Relaxed surfaces of YPt2Si (Pnma)

Miller indices refer to the conventional cell with roughly a = 7.3 Å, b = 6.9 Å, c = 5.5 Å. A slab's termination, or an adsorbate's site, needn't be the most stable one. Unless it was free, the lattice is the bulk crystal's, which may come from another functional.

A (101) slab with C added as an adsorbate (1 C, 16 Pt, 8 Si and 8 Y atoms), relaxed in RPBE with the first 17 atoms held:
33
Lattice="7.0171 0 0 0 9.2549 0 0 0 23.2255" pbc="T T F"
Y 5.263 7.502 6.552
Y 1.754 2.988 6.808
Pt 3.899 0.832 7.078
Pt 6.627 0.832 7.078
Si 1.754 5.93 7.179
Si 5.263 2.819 7.772
Pt 3.86 4.898 7.773
Pt 6.665 4.898 7.773
Si 1.754 0.308 7.984
Pt 0.353 7.601 8.522
Pt 3.156 7.601 8.522
Si 5.263 6.586 9.297
Pt 0.364 2.483 9.365
Pt 3.145 2.483 9.365
Y 5.263 0.347 9.702
Y 1.754 5.235 10.045
Y 5.263 4.02 10.68
Y 1.77 8.941 11.001
Pt 3.844 6.734 11.336
Pt 6.657 6.747 11.272
Si 1.797 2.673 11.434
Pt 3.829 1.528 12.067
Pt 6.658 1.72 12.11
Pt 0.627 4.41 12.862
Si 1.968 6.433 13.002
Pt 3.406 4.27 13.15
Pt 0.476 8.34 13.5
Si 5.555 3.388 13.747
Pt 3.24 8.499 13.685
Si 5.375 0.322 13.791
Y 5.321 6.41 13.815
Y 1.621 1.807 14.278
C 6.225 1.83 14.499

A (101) slab with C added as an adsorbate (1 C, 16 Pt, 8 Si and 8 Y atoms), relaxed in RPBE with the first 17 atoms held:
33
Lattice="7.0171 0 0 0 9.2549 0 0 0 23.2255" pbc="T T F"
Y 5.263 7.502 6.552
Y 1.754 2.988 6.808
Pt 3.899 0.832 7.078
Pt 6.627 0.832 7.078
Si 1.754 5.93 7.179
Si 5.263 2.819 7.772
Pt 3.86 4.898 7.773
Pt 6.665 4.898 7.773
Si 1.754 0.308 7.984
Pt 0.353 7.601 8.522
Pt 3.156 7.601 8.522
Si 5.263 6.586 9.297
Pt 0.364 2.483 9.365
Pt 3.145 2.483 9.365
Y 5.263 0.347 9.702
Y 1.754 5.235 10.045
Y 5.263 4.02 10.68
Y 1.786 8.94 11.016
Pt 6.682 6.766 11.342
Si 1.726 2.665 11.434
Pt 3.897 6.788 11.353
Pt 6.639 1.624 12.146
Pt 3.816 1.696 12.209
Si 5.193 8.938 12.683
Si 1.747 6.451 12.903
Pt 0.391 4.361 12.981
Pt 3.206 4.44 12.978
Pt 0.335 8.414 13.631
Pt 3.056 8.414 13.64
Si 5.452 3.182 13.654
Y 5.258 6.292 13.907
Y 1.741 1.875 14.311
C 3.807 2.898 14.354

A (101) slab with C added as an adsorbate (1 C, 16 Pt, 8 Si and 8 Y atoms), relaxed in RPBE with the first 17 atoms held:
33
Lattice="7.0171 0 0 0 9.2549 0 0 0 23.2255" pbc="T T F"
Y 5.263 7.502 6.552
Y 1.754 2.988 6.808
Pt 3.899 0.832 7.078
Pt 6.627 0.832 7.078
Si 1.754 5.93 7.179
Si 5.263 2.819 7.772
Pt 3.86 4.898 7.773
Pt 6.665 4.898 7.773
Si 1.754 0.308 7.984
Pt 0.353 7.601 8.522
Pt 3.156 7.601 8.522
Si 5.263 6.586 9.297
Pt 0.364 2.483 9.365
Pt 3.145 2.483 9.365
Y 5.263 0.347 9.702
Y 1.754 5.235 10.045
Y 5.263 4.02 10.68
Y 1.754 8.954 10.98
Pt 3.845 6.749 11.305
Pt 6.68 6.749 11.305
Si 1.754 2.679 11.398
Pt 3.846 1.646 12.133
Pt 6.68 1.646 12.133
Si 1.754 6.43 12.917
Pt 0.374 4.357 12.955
Pt 3.134 4.357 12.955
Pt 0.397 8.409 13.604
Pt 3.111 8.409 13.604
C 5.263 1.832 13.85
Si 5.263 3.617 13.812
Y 5.263 6.412 13.817
Si 5.263 0.057 13.875
Y 1.754 1.781 14.163

A (101) slab with CH3 added as an adsorbate (1 C, 3 H, 16 Pt, 8 Si and 8 Y atoms), relaxed in RPBE with the first 17 atoms held:
36
Lattice="7.0171 0 0 0 9.2549 0 0 0 23.2255" pbc="T T F"
Y 5.263 7.502 6.552
Y 1.754 2.988 6.808
Pt 3.899 0.832 7.078
Pt 6.627 0.832 7.078
Si 1.754 5.93 7.179
Si 5.263 2.819 7.772
Pt 3.86 4.898 7.773
Pt 6.665 4.898 7.773
Si 1.754 0.308 7.984
Pt 0.353 7.601 8.522
Pt 3.156 7.601 8.522
Si 5.263 6.586 9.297
Pt 0.364 2.483 9.365
Pt 3.145 2.483 9.365
Y 5.263 0.347 9.702
Y 1.754 5.235 10.045
Y 5.263 4.02 10.68
Y 1.754 8.907 11.029
Pt 3.873 6.773 11.347
Pt 6.653 6.773 11.347
Si 1.755 2.67 11.417
Pt 3.866 1.659 12.176
Pt 6.66 1.659 12.173
Si 5.263 8.957 12.734
Si 1.754 6.407 12.946
Pt 0.35 4.326 12.985
Pt 3.156 4.326 12.983
Pt 0.392 8.417 13.634
Pt 3.117 8.416 13.634
Si 5.261 3.209 13.677
Y 5.263 6.26 13.87
Y 1.755 1.768 14.15
C 5.262 2.713 15.565
H 6.122 2.076 15.833
H 4.367 2.135 15.852
H 5.296 3.607 16.209

A (101) slab with CH3 added as an adsorbate (1 C, 3 H, 16 Pt, 8 Si and 8 Y atoms), relaxed in RPBE with the first 17 atoms held:
36
Lattice="7.0171 0 0 0 9.2549 0 0 0 23.2255" pbc="T T F"
Y 5.263 7.502 6.552
Y 1.754 2.988 6.808
Pt 3.899 0.832 7.078
Pt 6.627 0.832 7.078
Si 1.754 5.93 7.179
Si 5.263 2.819 7.772
Pt 3.86 4.898 7.773
Pt 6.665 4.898 7.773
Si 1.754 0.308 7.984
Pt 0.353 7.601 8.522
Pt 3.156 7.601 8.522
Si 5.263 6.586 9.297
Pt 0.364 2.483 9.365
Pt 3.145 2.483 9.365
Y 5.263 0.347 9.702
Y 1.754 5.235 10.045
Y 5.263 4.02 10.68
Y 1.758 8.916 11.004
Pt 3.844 6.689 11.325
Si 1.806 2.658 11.435
Pt 6.621 6.944 11.494
Pt 3.903 1.616 12.212
Pt 6.692 1.676 12.153
Si 5.387 8.91 12.709
Pt 0.341 4.377 12.934
Si 1.773 6.437 12.937
Pt 3.139 4.306 12.982
Si 5.272 3.303 13.536
Pt 3.169 8.415 13.536
Y 5.191 6.231 13.933
Pt 0.38 8.352 13.877
Y 1.719 1.719 14.181
C 0.32 0.139 15.781
H 6.723 1.064 15.787
H 1.311 0.354 16.248
H 6.855 8.73 16.513

A (101) slab (16 Pt, 8 Si and 8 Y atoms), relaxed in RPBE with the first 17 atoms held:
32
Lattice="7.0171 0 0 0 9.2549 0 0 0 23.2255" pbc="T T F"
Y 5.263 7.502 6.552
Y 1.754 2.988 6.808
Pt 3.899 0.832 7.078
Pt 6.627 0.832 7.078
Si 1.754 5.93 7.179
Si 5.263 2.819 7.772
Pt 3.86 4.898 7.773
Pt 6.665 4.898 7.773
Si 1.754 0.308 7.984
Pt 0.353 7.601 8.522
Pt 3.156 7.601 8.522
Si 5.263 6.586 9.297
Pt 0.364 2.483 9.365
Pt 3.145 2.483 9.365
Y 5.263 0.347 9.702
Y 1.754 5.235 10.045
Y 5.263 4.02 10.68
Y 1.754 8.901 11.026
Si 1.754 2.664 11.429
Pt 3.873 6.763 11.362
Pt 6.652 6.763 11.362
Pt 3.862 1.653 12.202
Pt 6.663 1.653 12.202
Si 5.263 8.947 12.756
Pt 0.352 4.352 12.962
Pt 3.156 4.352 12.961
Si 1.754 6.432 12.952
Si 5.262 3.323 13.545
Pt 0.389 8.415 13.645
Pt 3.119 8.415 13.645
Y 5.263 6.271 13.928
Y 1.754 1.736 14.171
